Relaxed structures from a DFT study of an adlayer of CHC on Mo(110)

They can include metastable forms and reference structures, such as a clean host or a free molecule. Learned potentials proposed many of the starting structures, and made any amorphous part.

A slab (C2HMo64), relaxed in rev-vdW-DF2 with the first 32 atoms held:
67
Lattice="10.9074 0 0 -3.6358 10.2836 0 0 0 25" pbc="T T F"
Mo 0 0 6
Mo 2.727 0 6
Mo 5.454 0 6
Mo 8.181 0 6
Mo -0.909 2.571 6
Mo 1.818 2.571 6
Mo 4.545 2.571 6
Mo 7.272 2.571 6
Mo -1.818 5.142 6
Mo 0.909 5.142 6
Mo 3.636 5.142 6
Mo 6.363 5.142 6
Mo -2.727 7.713 6
Mo 0 7.713 6
Mo 2.727 7.713 6
Mo 5.454 7.713 6
Mo 0.909 1.285 8.226
Mo 3.636 1.285 8.226
Mo 6.363 1.285 8.226
Mo 9.089 1.285 8.226
Mo 0 3.856 8.226
Mo 2.727 3.856 8.226
Mo 5.454 3.856 8.226
Mo 8.181 3.856 8.226
Mo -0.909 6.427 8.226
Mo 1.818 6.427 8.226
Mo 4.545 6.427 8.226
Mo 7.272 6.427 8.226
Mo -1.818 8.998 8.226
Mo 0.909 8.998 8.226
Mo 3.636 8.998 8.226
Mo 6.363 8.998 8.226
Mo 1.804 2.545 10.435
Mo 5.473 7.735 10.434
Mo 0 0.001 10.467
Mo 5.453 0.003 10.453
Mo 8.179 0.001 10.463
Mo -0.91 2.572 10.463
Mo 4.538 2.574 10.48
Mo 7.273 2.57 10.455
Mo 0.912 5.136 10.479
Mo 3.634 5.144 10.471
Mo 6.358 5.148 10.479
Mo 9.087 5.142 10.453
Mo -2.724 7.712 10.462
Mo 0 7.713 10.459
Mo 2.734 7.713 10.479
Mo -0.907 10.281 10.462
Mo 0.92 1.3 12.591
Mo 3.657 1.254 12.605
Mo 6.359 1.287 12.606
Mo 9.099 1.279 12.594
Mo 2.714 3.833 12.635
Mo -0.015 3.861 12.59
Mo 8.178 3.86 12.605
Mo -0.927 6.431 12.614
Mo 4.564 6.449 12.634
Mo 7.309 6.418 12.604
Mo -1.828 9.006 12.6
Mo 0.9 9.014 12.614
Mo 3.627 9.012 12.59
Mo 6.354 8.984 12.591
Mo 5.493 3.829 12.662
Mo 1.735 6.487 12.716
C 3.062 5.549 13.91
C 4.19 4.753 14.164
H 4.529 4.513 15.185

A slab (C2HMo64), relaxed in rev-vdW-DF2 with the first 32 atoms held:
67
Lattice="10.9074 0 0 -3.6358 10.2836 0 0 0 25" pbc="T T F"
Mo 0 0 6
Mo 2.727 0 6
Mo 5.454 0 6
Mo 8.181 0 6
Mo -0.909 2.571 6
Mo 1.818 2.571 6
Mo 4.545 2.571 6
Mo 7.272 2.571 6
Mo -1.818 5.142 6
Mo 0.909 5.142 6
Mo 3.636 5.142 6
Mo 6.363 5.142 6
Mo -2.727 7.713 6
Mo 0 7.713 6
Mo 2.727 7.713 6
Mo 5.454 7.713 6
Mo 0.909 1.285 8.226
Mo 3.636 1.285 8.226
Mo 6.363 1.285 8.226
Mo 9.089 1.285 8.226
Mo 0 3.856 8.226
Mo 2.727 3.856 8.226
Mo 5.454 3.856 8.226
Mo 8.181 3.856 8.226
Mo -0.909 6.427 8.226
Mo 1.818 6.427 8.226
Mo 4.545 6.427 8.226
Mo 7.272 6.427 8.226
Mo -1.818 8.998 8.226
Mo 0.909 8.998 8.226
Mo 3.636 8.998 8.226
Mo 6.363 8.998 8.226
Mo 1.803 2.581 10.446
Mo -0.001 7.695 10.442
Mo 4.563 10.271 10.444
Mo 7.272 10.28 10.45
Mo -0.908 2.571 10.452
Mo 4.549 2.579 10.487
Mo 7.275 2.574 10.456
Mo 0.907 5.149 10.451
Mo 3.638 5.145 10.477
Mo 6.359 5.146 10.466
Mo 9.087 5.14 10.469
Mo 2.715 7.718 10.483
Mo 5.454 7.705 10.456
Mo 8.176 7.711 10.469
Mo -0.911 10.263 10.459
Mo 1.807 10.278 10.475
Mo 6.496 1.23 12.617
Mo 0.887 1.307 12.612
Mo 9.116 1.282 12.601
Mo 3.478 1.41 12.623
Mo 0 3.869 12.608
Mo 2.636 3.936 12.613
Mo 8.19 3.856 12.587
Mo 4.558 6.378 12.617
Mo 7.245 6.397 12.594
Mo -0.872 6.462 12.59
Mo 1.817 6.475 12.623
Mo -1.815 9.003 12.579
Mo 3.733 8.954 12.601
Mo 6.356 8.992 12.611
Mo 5.398 3.747 12.69
Mo 0.963 9.128 12.743
C 4.927 0.465 13.932
C 5.055 1.855 14.157
H 5.051 2.332 15.147

A slab (C4H2Mo64), relaxed in rev-vdW-DF2 with the first 32 atoms held:
70
Lattice="10.9074 0 0 -3.6358 10.2836 0 0 0 25" pbc="T T F"
Mo 0 0 6
Mo 2.727 0 6
Mo 5.454 0 6
Mo 8.181 0 6
Mo -0.909 2.571 6
Mo 1.818 2.571 6
Mo 4.545 2.571 6
Mo 7.272 2.571 6
Mo -1.818 5.142 6
Mo 0.909 5.142 6
Mo 3.636 5.142 6
Mo 6.363 5.142 6
Mo -2.727 7.713 6
Mo 0 7.713 6
Mo 2.727 7.713 6
Mo 5.454 7.713 6
Mo 0.909 1.285 8.226
Mo 3.636 1.285 8.226
Mo 6.363 1.285 8.226
Mo 9.089 1.285 8.226
Mo 0 3.856 8.226
Mo 2.727 3.856 8.226
Mo 5.454 3.856 8.226
Mo 8.181 3.856 8.226
Mo -0.909 6.427 8.226
Mo 1.818 6.427 8.226
Mo 4.545 6.427 8.226
Mo 7.272 6.427 8.226
Mo -1.818 8.998 8.226
Mo 0.909 8.998 8.226
Mo 3.636 8.998 8.226
Mo 6.363 8.998 8.226
Mo 5.454 0 10.449
Mo 7.268 2.574 10.443
Mo -1.818 5.142 10.45
Mo 3.64 5.139 10.407
Mo -0.004 7.715 10.443
Mo -3.631 10.28 10.406
Mo 2.717 0.003 10.478
Mo -0.905 2.563 10.478
Mo 1.817 2.571 10.478
Mo 4.538 2.579 10.479
Mo 0.918 5.141 10.479
Mo 6.353 5.145 10.479
Mo 2.731 7.705 10.478
Mo 5.453 7.713 10.477
Mo 8.174 7.721 10.479
Mo 4.554 10.282 10.479
Mo 0.88 1.248 12.63
Mo 6.349 1.307 12.608
Mo 9.069 1.3 12.584
Mo 5.507 3.819 12.616
Mo 2.752 3.896 12.63
Mo 8.156 3.862 12.608
Mo -0.923 6.449 12.608
Mo 1.797 6.442 12.585
Mo 4.516 6.39 12.63
Mo -1.765 8.96 12.616
Mo 0.884 9.004 12.608
Mo 6.388 9.037 12.63
Mo 3.668 1.262 12.661
Mo -0.082 3.914 12.713
Mo 7.304 6.404 12.662
Mo 3.554 9.056 12.713
C 1.244 2.977 13.9
C 4.879 8.119 13.9
C 2.368 2.182 14.157
C 6.003 7.324 14.157
H 2.707 1.944 15.179
H 6.342 7.085 15.179

A slab (C4H2Mo64), relaxed in rev-vdW-DF2 with the first 32 atoms held:
70
Lattice="10.9074 0 0 -3.6358 10.2836 0 0 0 25" pbc="T T F"
Mo 0 0 6
Mo 2.727 0 6
Mo 5.454 0 6
Mo 8.181 0 6
Mo -0.909 2.571 6
Mo 1.818 2.571 6
Mo 4.545 2.571 6
Mo 7.272 2.571 6
Mo -1.818 5.142 6
Mo 0.909 5.142 6
Mo 3.636 5.142 6
Mo 6.363 5.142 6
Mo -2.727 7.713 6
Mo 0 7.713 6
Mo 2.727 7.713 6
Mo 5.454 7.713 6
Mo 0.909 1.285 8.226
Mo 3.636 1.285 8.226
Mo 6.363 1.285 8.226
Mo 9.089 1.285 8.226
Mo 0 3.856 8.226
Mo 2.727 3.856 8.226
Mo 5.454 3.856 8.226
Mo 8.181 3.856 8.226
Mo -0.909 6.427 8.226
Mo 1.818 6.427 8.226
Mo 4.545 6.427 8.226
Mo 7.272 6.427 8.226
Mo -1.818 8.998 8.226
Mo 0.909 8.998 8.226
Mo 3.636 8.998 8.226
Mo 6.363 8.998 8.226
Mo 1.837 2.589 10.434
Mo 7.291 2.589 10.435
Mo -0.011 7.691 10.43
Mo 5.441 7.691 10.429
Mo -0.003 0.005 10.467
Mo 2.726 0 10.501
Mo 5.451 0.005 10.467
Mo 8.18 0 10.5
Mo -0.897 2.573 10.473
Mo 4.556 2.572 10.473
Mo -1.819 5.145 10.458
Mo 0.909 5.14 10.463
Mo 3.634 5.145 10.459
Mo 6.363 5.141 10.462
Mo 2.718 7.717 10.478
Mo 8.172 7.717 10.477
Mo -0.011 3.875 12.592
Mo 2.709 3.859 12.602
Mo 5.442 3.874 12.593
Mo 8.162 3.859 12.602
Mo -0.905 6.439 12.595
Mo 1.844 6.386 12.609
Mo 4.548 6.439 12.595
Mo 7.297 6.385 12.608
Mo -1.799 8.951 12.645
Mo 0.9 8.974 12.641
Mo 3.655 8.951 12.645
Mo 6.354 8.974 12.641
Mo 0.914 1.307 12.653
Mo 6.369 1.307 12.652
Mo 3.597 1.358 12.71
Mo 9.05 1.359 12.71
C 4.881 0.388 13.937
C 10.334 0.39 13.937
C -3.077 9.886 14.182
C 2.377 9.884 14.182
H -2.72 9.657 15.199
H 2.733 9.655 15.199

A slab (C4H2Mo64), relaxed in rev-vdW-DF2 with the first 32 atoms held:
70
Lattice="10.9074 0 0 -3.6358 10.2836 0 0 0 25" pbc="T T F"
Mo 0 0 6
Mo 2.727 0 6
Mo 5.454 0 6
Mo 8.181 0 6
Mo -0.909 2.571 6
Mo 1.818 2.571 6
Mo 4.545 2.571 6
Mo 7.272 2.571 6
Mo -1.818 5.142 6
Mo 0.909 5.142 6
Mo 3.636 5.142 6
Mo 6.363 5.142 6
Mo -2.727 7.713 6
Mo 0 7.713 6
Mo 2.727 7.713 6
Mo 5.454 7.713 6
Mo 0.909 1.285 8.226
Mo 3.636 1.285 8.226
Mo 6.363 1.285 8.226
Mo 9.089 1.285 8.226
Mo 0 3.856 8.226
Mo 2.727 3.856 8.226
Mo 5.454 3.856 8.226
Mo 8.181 3.856 8.226
Mo -0.909 6.427 8.226
Mo 1.818 6.427 8.226
Mo 4.545 6.427 8.226
Mo 7.272 6.427 8.226
Mo -1.818 8.998 8.226
Mo 0.909 8.998 8.226
Mo 3.636 8.998 8.226
Mo 6.363 8.998 8.226
Mo 4.559 2.589 10.429
Mo 0.921 5.162 10.43
Mo 8.169 7.693 10.429
Mo 4.53 10.266 10.429
Mo 0.001 0.001 10.501
Mo 2.728 -0.001 10.474
Mo 5.452 0.005 10.476
Mo -0.91 2.572 10.474
Mo 1.817 2.57 10.501
Mo 7.274 2.567 10.476
Mo -1.814 5.141 10.476
Mo 3.633 5.138 10.46
Mo 6.356 5.147 10.452
Mo -0.004 7.714 10.476
Mo 2.734 7.708 10.452
Mo 5.456 7.716 10.46
Mo 6.363 1.286 12.602
Mo 2.722 3.847 12.581
Mo 5.437 3.843 12.594
Mo 8.108 3.909 12.649
Mo -0.909 6.427 12.603
Mo 1.809 6.408 12.594
Mo 4.545 6.427 12.585
Mo 7.28 6.448 12.594
Mo 0.982 8.947 12.649
Mo 3.652 9.014 12.594
Mo 6.369 9.006 12.581
Mo 3.684 1.289 12.651
Mo 9.042 1.283 12.651
Mo -0.014 3.902 12.651
Mo -1.804 8.953 12.651
Mo 0.909 1.286 12.881
C 2.26 0.331 13.973
C -0.441 2.24 13.973
C 9.345 3.033 14.197
C -0.254 9.822 14.197
H 8.989 3.286 15.209
H 0.102 9.569 15.209

A slab (C4H2Mo64), relaxed in rev-vdW-DF2 with the first 32 atoms held:
70
Lattice="10.9074 0 0 -3.6358 10.2836 0 0 0 25" pbc="T T F"
Mo 0 0 6
Mo 2.727 0 6
Mo 5.454 0 6
Mo 8.181 0 6
Mo -0.909 2.571 6
Mo 1.818 2.571 6
Mo 4.545 2.571 6
Mo 7.272 2.571 6
Mo -1.818 5.142 6
Mo 0.909 5.142 6
Mo 3.636 5.142 6
Mo 6.363 5.142 6
Mo -2.727 7.713 6
Mo 0 7.713 6
Mo 2.727 7.713 6
Mo 5.454 7.713 6
Mo 0.909 1.285 8.226
Mo 3.636 1.285 8.226
Mo 6.363 1.285 8.226
Mo 9.089 1.285 8.226
Mo 0 3.856 8.226
Mo 2.727 3.856 8.226
Mo 5.454 3.856 8.226
Mo 8.181 3.856 8.226
Mo -0.909 6.427 8.226
Mo 1.818 6.427 8.226
Mo 4.545 6.427 8.226
Mo 7.272 6.427 8.226
Mo -1.818 8.998 8.226
Mo 0.909 8.998 8.226
Mo 3.636 8.998 8.226
Mo 6.363 8.998 8.226
Mo 1.832 2.593 10.431
Mo 7.29 2.589 10.43
Mo -0.014 7.691 10.431
Mo 5.435 7.694 10.43
Mo 2.727 0 10.504
Mo 5.453 0.002 10.464
Mo 8.181 0 10.499
Mo -0.899 2.566 10.476
Mo 4.553 2.571 10.478
Mo -1.817 5.139 10.459
Mo 0.909 5.142 10.462
Mo 3.635 5.144 10.459
Mo 6.363 5.142 10.466
Mo 2.717 7.718 10.476
Mo 8.172 7.712 10.478
Mo -3.635 10.282 10.464
Mo 0.905 1.306 12.645
Mo 6.382 1.301 12.641
Mo 8.178 3.842 12.594
Mo -0.023 3.893 12.61
Mo 2.708 3.865 12.604
Mo 5.438 3.881 12.592
Mo -0.891 6.419 12.604
Mo 1.841 6.391 12.61
Mo 4.547 6.442 12.594
Mo 7.287 6.402 12.592
Mo 0.913 8.978 12.645
Mo 6.344 8.983 12.641
Mo 9.088 1.324 12.664
Mo 3.576 1.373 12.698
Mo -1.758 8.911 12.698
Mo 3.637 8.96 12.664
C 4.882 0.414 13.918
C -3.064 9.87 13.918
C 10.356 0.379 14.195
C 2.369 9.905 14.195
H 10.018 0.598 15.22
H 2.707 9.685 15.22

A slab (C6H3Mo64), relaxed in rev-vdW-DF2 with the first 32 atoms held:
73
Lattice="10.9074 0 0 -3.6358 10.2836 0 0 0 25" pbc="T T F"
Mo 0 0 6
Mo 2.727 0 6
Mo 5.454 0 6
Mo 8.181 0 6
Mo -0.909 2.571 6
Mo 1.818 2.571 6
Mo 4.545 2.571 6
Mo 7.272 2.571 6
Mo -1.818 5.142 6
Mo 0.909 5.142 6
Mo 3.636 5.142 6
Mo 6.363 5.142 6
Mo -2.727 7.713 6
Mo 0 7.713 6
Mo 2.727 7.713 6
Mo 5.454 7.713 6
Mo 0.909 1.285 8.226
Mo 3.636 1.285 8.226
Mo 6.363 1.285 8.226
Mo 9.089 1.285 8.226
Mo 0 3.856 8.226
Mo 2.727 3.856 8.226
Mo 5.454 3.856 8.226
Mo 8.181 3.856 8.226
Mo -0.909 6.427 8.226
Mo 1.818 6.427 8.226
Mo 4.545 6.427 8.226
Mo 7.272 6.427 8.226
Mo -1.818 8.998 8.226
Mo 0.909 8.998 8.226
Mo 3.636 8.998 8.226
Mo 6.363 8.998 8.226
Mo 5.469 0.018 10.429
Mo 7.267 2.574 10.448
Mo 3.639 5.139 10.406
Mo 9.078 5.121 10.429
Mo -3.628 10.278 10.412
Mo 2.725 0.005 10.493
Mo 8.194 0 10.471
Mo -0.905 2.558 10.471
Mo 1.815 2.57 10.473
Mo 4.538 2.579 10.477
Mo 0.91 5.142 10.497
Mo 6.353 5.146 10.477
Mo -0.006 7.717 10.461
Mo 2.727 7.712 10.497
Mo 5.453 7.716 10.473
Mo 8.176 7.713 10.493
Mo 0.879 1.262 12.648
Mo 3.68 1.283 12.647
Mo 6.343 1.297 12.601
Mo 9.066 1.302 12.579
Mo 5.518 3.811 12.621
Mo 2.754 3.887 12.634
Mo 8.163 3.871 12.601
Mo 1.846 6.408 12.633
Mo 4.525 6.392 12.634
Mo 7.289 6.386 12.647
Mo 6.375 9.034 12.648
Mo -0.082 3.87 12.708
Mo -0.919 6.423 12.654
Mo -1.859 9.027 12.704
Mo 0.909 9.009 12.654
Mo 3.595 9.071 12.708
C 1.26 2.985 13.926
C 4.877 8.101 13.926
C -0.56 8.109 13.967
C 2.377 2.18 14.172
C 0.564 7.314 14.205
C 6.008 7.316 14.172
H 2.715 1.922 15.188
H 0.918 7.064 15.217
H 6.365 7.084 15.188

A slab (C6H3Mo64), relaxed in rev-vdW-DF2 with the first 32 atoms held:
73
Lattice="10.9074 0 0 -3.6358 10.2836 0 0 0 25" pbc="T T F"
Mo 0 0 6
Mo 2.727 0 6
Mo 5.454 0 6
Mo 8.181 0 6
Mo -0.909 2.571 6
Mo 1.818 2.571 6
Mo 4.545 2.571 6
Mo 7.272 2.571 6
Mo -1.818 5.142 6
Mo 0.909 5.142 6
Mo 3.636 5.142 6
Mo 6.363 5.142 6
Mo -2.727 7.713 6
Mo 0 7.713 6
Mo 2.727 7.713 6
Mo 5.454 7.713 6
Mo 0.909 1.285 8.226
Mo 3.636 1.285 8.226
Mo 6.363 1.285 8.226
Mo 9.089 1.285 8.226
Mo 0 3.856 8.226
Mo 2.727 3.856 8.226
Mo 5.454 3.856 8.226
Mo 8.181 3.856 8.226
Mo -0.909 6.427 8.226
Mo 1.818 6.427 8.226
Mo 4.545 6.427 8.226
Mo 7.272 6.427 8.226
Mo -1.818 8.998 8.226
Mo 0.909 8.998 8.226
Mo 3.636 8.998 8.226
Mo 6.363 8.998 8.226
Mo 0.002 -0.001 10.405
Mo 3.643 5.136 10.406
Mo -1.806 5.163 10.426
Mo -0.004 7.716 10.447
Mo 1.802 10.265 10.426
Mo 2.716 0.005 10.477
Mo -0.906 2.571 10.5
Mo 1.821 2.571 10.47
Mo 4.544 2.572 10.497
Mo 7.272 2.571 10.455
Mo 0.919 5.142 10.476
Mo 6.361 5.14 10.497
Mo 2.731 7.704 10.477
Mo 5.454 7.711 10.471
Mo 8.172 7.723 10.477
Mo 4.545 10.281 10.501
Mo 0.902 1.256 12.637
Mo 6.347 1.291 12.648
Mo 2.752 3.888 12.641
Mo 8.17 3.869 12.647
Mo -0.928 6.44 12.601
Mo 4.524 6.391 12.641
Mo 1.784 6.451 12.579
Mo -1.761 8.957 12.617
Mo 0.89 9.013 12.602
Mo 6.388 9.013 12.638
Mo 9.166 1.232 12.678
Mo 3.641 1.251 12.664
Mo -0.055 3.942 12.695
Mo 5.455 3.856 12.669
Mo 7.305 6.435 12.664
Mo 3.536 9.021 12.695
C 7.851 2.161 13.931
C 1.25 2.982 13.91
C 4.876 8.11 13.909
C 2.372 2.19 14.186
C 6.735 2.95 14.227
C 5.996 7.318 14.185
H 2.71 1.965 15.21
H 6.321 7.073 15.21
H 6.412 3.178 15.255

A slab (C6H3Mo64), relaxed in rev-vdW-DF2 with the first 32 atoms held:
73
Lattice="10.9074 0 0 -3.6358 10.2836 0 0 0 25" pbc="T T F"
Mo 0 0 6
Mo 2.727 0 6
Mo 5.454 0 6
Mo 8.181 0 6
Mo -0.909 2.571 6
Mo 1.818 2.571 6
Mo 4.545 2.571 6
Mo 7.272 2.571 6
Mo -1.818 5.142 6
Mo 0.909 5.142 6
Mo 3.636 5.142 6
Mo 6.363 5.142 6
Mo -2.727 7.713 6
Mo 0 7.713 6
Mo 2.727 7.713 6
Mo 5.454 7.713 6
Mo 0.909 1.285 8.226
Mo 3.636 1.285 8.226
Mo 6.363 1.285 8.226
Mo 9.089 1.285 8.226
Mo 0 3.856 8.226
Mo 2.727 3.856 8.226
Mo 5.454 3.856 8.226
Mo 8.181 3.856 8.226
Mo -0.909 6.427 8.226
Mo 1.818 6.427 8.226
Mo 4.545 6.427 8.226
Mo 7.272 6.427 8.226
Mo -1.818 8.998 8.226
Mo 0.909 8.998 8.226
Mo 3.636 8.998 8.226
Mo 6.363 8.998 8.226
Mo 2.726 0.003 10.407
Mo 6.365 5.141 10.411
Mo 0.925 5.16 10.433
Mo 2.727 7.714 10.449
Mo 4.535 10.264 10.423
Mo 0.001 0 10.496
Mo 5.445 0.004 10.478
Mo -0.911 2.574 10.459
Mo 1.817 2.571 10.495
Mo 4.544 2.575 10.472
Mo 7.268 2.571 10.496
Mo -1.817 5.145 10.494
Mo 3.647 5.143 10.472
Mo -2.725 7.714 10.47
Mo -0.002 7.721 10.475
Mo 5.462 7.705 10.476
Mo 6.379 1.238 12.644
Mo 0.925 1.278 12.649
Mo 3.613 1.252 12.634
Mo 9.088 1.269 12.648
Mo 5.463 3.891 12.644
Mo 1.819 6.429 12.608
Mo 7.247 6.406 12.637
Mo 4.498 6.452 12.598
Mo -1.796 9.031 12.635
Mo 0.956 8.954 12.601
Mo 3.643 9.007 12.594
Mo 0.003 3.855 12.656
Mo 2.689 3.922 12.71
Mo 8.123 3.897 12.689
Mo -0.819 6.404 12.696
Mo 6.327 8.985 12.665
C 3.975 2.955 13.93
C 9.419 2.956 13.948
C -2.153 7.318 13.914
C -0.364 2.171 14.216
C 5.106 2.169 14.174
C 7.636 8.112 14.188
H -0.022 1.938 15.237
H 5.466 1.94 15.191
H 7.315 8.357 15.214

A slab (C6H3Mo64), relaxed in rev-vdW-DF2 with the first 32 atoms held:
73
Lattice="10.9074 0 0 -3.6358 10.2836 0 0 0 25" pbc="T T F"
Mo 0 0 6
Mo 2.727 0 6
Mo 5.454 0 6
Mo 8.181 0 6
Mo -0.909 2.571 6
Mo 1.818 2.571 6
Mo 4.545 2.571 6
Mo 7.272 2.571 6
Mo -1.818 5.142 6
Mo 0.909 5.142 6
Mo 3.636 5.142 6
Mo 6.363 5.142 6
Mo -2.727 7.713 6
Mo 0 7.713 6
Mo 2.727 7.713 6
Mo 5.454 7.713 6
Mo 0.909 1.285 8.226
Mo 3.636 1.285 8.226
Mo 6.363 1.285 8.226
Mo 9.089 1.285 8.226
Mo 0 3.856 8.226
Mo 2.727 3.856 8.226
Mo 5.454 3.856 8.226
Mo 8.181 3.856 8.226
Mo -0.909 6.427 8.226
Mo 1.818 6.427 8.226
Mo 4.545 6.427 8.226
Mo 7.272 6.427 8.226
Mo -1.818 8.998 8.226
Mo 0.909 8.998 8.226
Mo 3.636 8.998 8.226
Mo 6.363 8.998 8.226
Mo 2.743 0.017 10.43
Mo 1.797 2.555 10.448
Mo 6.344 5.125 10.449
Mo 0.93 5.155 10.447
Mo 5.475 7.721 10.443
Mo 4.533 10.26 10.439
Mo -0.001 0.002 10.508
Mo 5.455 0.003 10.454
Mo 4.536 2.572 10.475
Mo 7.275 2.564 10.467
Mo 9.994 2.572 10.466
Mo -1.818 5.146 10.486
Mo 3.634 5.143 10.467
Mo -0.007 7.719 10.476
Mo 2.732 7.716 10.472
Mo 8.176 7.714 10.462
Mo 0.967 1.294 12.642
Mo 3.648 1.256 12.604
Mo 6.345 1.288 12.591
Mo 9.076 1.277 12.649
Mo 2.762 3.828 12.636
Mo -0.008 3.869 12.625
Mo 4.533 6.446 12.618
Mo 7.291 6.415 12.649
Mo -1.807 9.01 12.639
Mo 0.936 9.01 12.611
Mo 3.613 9.015 12.597
Mo 5.475 3.847 12.664
Mo 8.112 3.873 12.716
Mo -0.888 6.424 12.658
Mo 1.743 6.468 12.708
Mo 6.275 9 12.7
C 9.446 2.967 13.947
C 3.062 5.549 13.933
C 7.611 8.138 13.947
C -0.338 2.167 14.186
C 4.192 4.766 14.194
C -2.178 7.339 14.208
H 0.012 1.912 15.2
H 4.549 4.546 15.214
H -1.841 7.093 15.227

A slab (C8H4Mo64), relaxed in rev-vdW-DF2 with the first 32 atoms held:
76
Lattice="10.9074 0 0 -3.6358 10.2836 0 0 0 25" pbc="T T F"
Mo 0 0 6
Mo 2.727 0 6
Mo 5.454 0 6
Mo 8.181 0 6
Mo -0.909 2.571 6
Mo 1.818 2.571 6
Mo 4.545 2.571 6
Mo 7.272 2.571 6
Mo -1.818 5.142 6
Mo 0.909 5.142 6
Mo 3.636 5.142 6
Mo 6.363 5.142 6
Mo -2.727 7.713 6
Mo 0 7.713 6
Mo 2.727 7.713 6
Mo 5.454 7.713 6
Mo 0.909 1.285 8.226
Mo 3.636 1.285 8.226
Mo 6.363 1.285 8.226
Mo 9.089 1.285 8.226
Mo 0 3.856 8.226
Mo 2.727 3.856 8.226
Mo 5.454 3.856 8.226
Mo 8.181 3.856 8.226
Mo -0.909 6.427 8.226
Mo 1.818 6.427 8.226
Mo 4.545 6.427 8.226
Mo 7.272 6.427 8.226
Mo -1.818 8.998 8.226
Mo 0.909 8.998 8.226
Mo 3.636 8.998 8.226
Mo 6.363 8.998 8.226
Mo -1.813 5.137 10.41
Mo 3.641 5.137 10.409
Mo -3.631 10.279 10.409
Mo 1.823 10.28 10.41
Mo 2.729 0.002 10.489
Mo 8.183 0.002 10.489
Mo 1.816 2.572 10.466
Mo 4.542 2.568 10.489
Mo 7.269 2.571 10.465
Mo 9.997 2.567 10.489
Mo 0.91 5.144 10.489
Mo 6.364 5.144 10.489
Mo -0.002 7.713 10.466
Mo 2.725 7.709 10.489
Mo 5.452 7.713 10.466
Mo 8.179 7.709 10.489
Mo 0.892 1.266 12.649
Mo 3.662 1.265 12.633
Mo 6.344 1.265 12.647
Mo 9.116 1.265 12.63
Mo 2.738 3.876 12.649
Mo 8.192 3.878 12.647
Mo -0.926 6.408 12.649
Mo 1.844 6.407 12.632
Mo 4.527 6.408 12.649
Mo 7.298 6.407 12.632
Mo 0.92 9.018 12.65
Mo 6.374 9.018 12.649
Mo -0.033 3.879 12.701
Mo 5.421 3.878 12.699
Mo -1.852 9.02 12.701
Mo 3.602 9.02 12.701
C 1.263 2.962 13.957
C 6.716 2.959 13.955
C -0.555 8.103 13.957
C 4.898 8.102 13.957
C 2.384 2.167 14.198
C 7.838 2.166 14.195
C 0.567 7.309 14.197
C 6.02 7.309 14.197
H 2.739 1.914 15.21
H 8.195 1.913 15.206
H 0.922 7.055 15.209
H 6.375 7.057 15.21

A slab (C8H4Mo64), relaxed in rev-vdW-DF2 with the first 32 atoms held:
76
Lattice="10.9074 0 0 -3.6358 10.2836 0 0 0 25" pbc="T T F"
Mo 0 0 6
Mo 2.727 0 6
Mo 5.454 0 6
Mo 8.181 0 6
Mo -0.909 2.571 6
Mo 1.818 2.571 6
Mo 4.545 2.571 6
Mo 7.272 2.571 6
Mo -1.818 5.142 6
Mo 0.909 5.142 6
Mo 3.636 5.142 6
Mo 6.363 5.142 6
Mo -2.727 7.713 6
Mo 0 7.713 6
Mo 2.727 7.713 6
Mo 5.454 7.713 6
Mo 0.909 1.285 8.226
Mo 3.636 1.285 8.226
Mo 6.363 1.285 8.226
Mo 9.089 1.285 8.226
Mo 0 3.856 8.226
Mo 2.727 3.856 8.226
Mo 5.454 3.856 8.226
Mo 8.181 3.856 8.226
Mo -0.909 6.427 8.226
Mo 1.818 6.427 8.226
Mo 4.545 6.427 8.226
Mo 7.272 6.427 8.226
Mo -1.818 8.998 8.226
Mo 0.909 8.998 8.226
Mo 3.636 8.998 8.226
Mo 6.363 8.998 8.226
Mo 8.177 0.002 10.405
Mo 0.905 5.144 10.404
Mo 6.367 5.139 10.405
Mo -0.905 10.281 10.405
Mo 0 0 10.492
Mo 5.453 -0.001 10.497
Mo 1.818 2.57 10.492
Mo 4.547 2.569 10.461
Mo 7.272 2.571 10.496
Mo 9.997 2.572 10.461
Mo -1.818 5.142 10.496
Mo 3.636 5.142 10.492
Mo -2.725 7.712 10.46
Mo 0 7.713 10.497
Mo 2.725 7.715 10.46
Mo 5.454 7.713 10.491
Mo 3.632 1.262 12.645
Mo 9.069 1.273 12.644
Mo 0.004 3.88 12.645
Mo 5.474 3.868 12.644
Mo 1.797 6.415 12.645
Mo 7.266 6.404 12.643
Mo -1.798 9.011 12.644
Mo 3.64 9.021 12.643
Mo 0.976 1.238 12.671
Mo 6.362 1.287 12.666
Mo 2.659 3.904 12.671
Mo 8.182 3.855 12.666
Mo -0.91 6.428 12.666
Mo 4.612 6.38 12.671
Mo 0.91 8.998 12.666
Mo 6.296 9.046 12.671
C -0.336 2.165 13.923
C 3.971 2.977 13.923
C 3.3 7.307 13.922
C 7.608 8.117 13.922
C 5.087 2.188 14.214
C 9.456 2.954 14.214
C -2.183 7.328 14.213
C 2.184 8.096 14.214
H 5.412 1.958 15.242
H 9.131 3.183 15.242
H -1.859 7.098 15.241
H 1.859 8.326 15.242
